Relaxed crystal structures

CsScI3 (P63/mmc), relaxed in r2SCAN+rVV10:
{"group": "P6_3/mmc", "cell": {"a": 8.324, "c": 6.556}, "sites": [["Cs", "2d", "1/3", "2/3", 0.75], ["Sc", "2a", 0, 0, 0], ["I", "6h", 0.1701, 0.3402, 0.25]]}

CsLuI3 (P63/mmc), relaxed in r2SCAN+rVV10:
{"group": "P6_3/mmc", "cell": {"a": 8.464, "c": 6.565}, "sites": [["Cs", "2d", "1/3", "2/3", 0.75], ["Lu", "2a", 0, 0, 0], ["I", "6h", 0.1734, 0.3468, 0.25]]}

LiYI3 (P6322), relaxed in r2SCAN+rVV10:
{"group": "P6_322", "cell": {"a": 7.538, "c": 6.786}, "sites": [["Li", "2c", "1/3", "2/3", 0.25], ["Y", "2b", 0, 0, 0.25], ["I", "6g", 0.3438, 0, 0]]}

NaScI3 (P6322), relaxed in r2SCAN+rVV10:
{"group": "P6_322", "cell": {"a": 7.79, "c": 6.625}, "sites": [["Na", "2c", "1/3", "2/3", 0.25], ["Sc", "2b", 0, 0, 0.25], ["I", "6g", 0.3153, 0, 0]]}

LiLuI3 (P6322), relaxed in r2SCAN+rVV10:
{"group": "P6_322", "cell": {"a": 7.523, "c": 6.564}, "sites": [["Li", "2c", "1/3", "2/3", 0.25], ["Lu", "2b", 0, 0, 0.25], ["I", "6g", 0.3394, 0, 0]]}
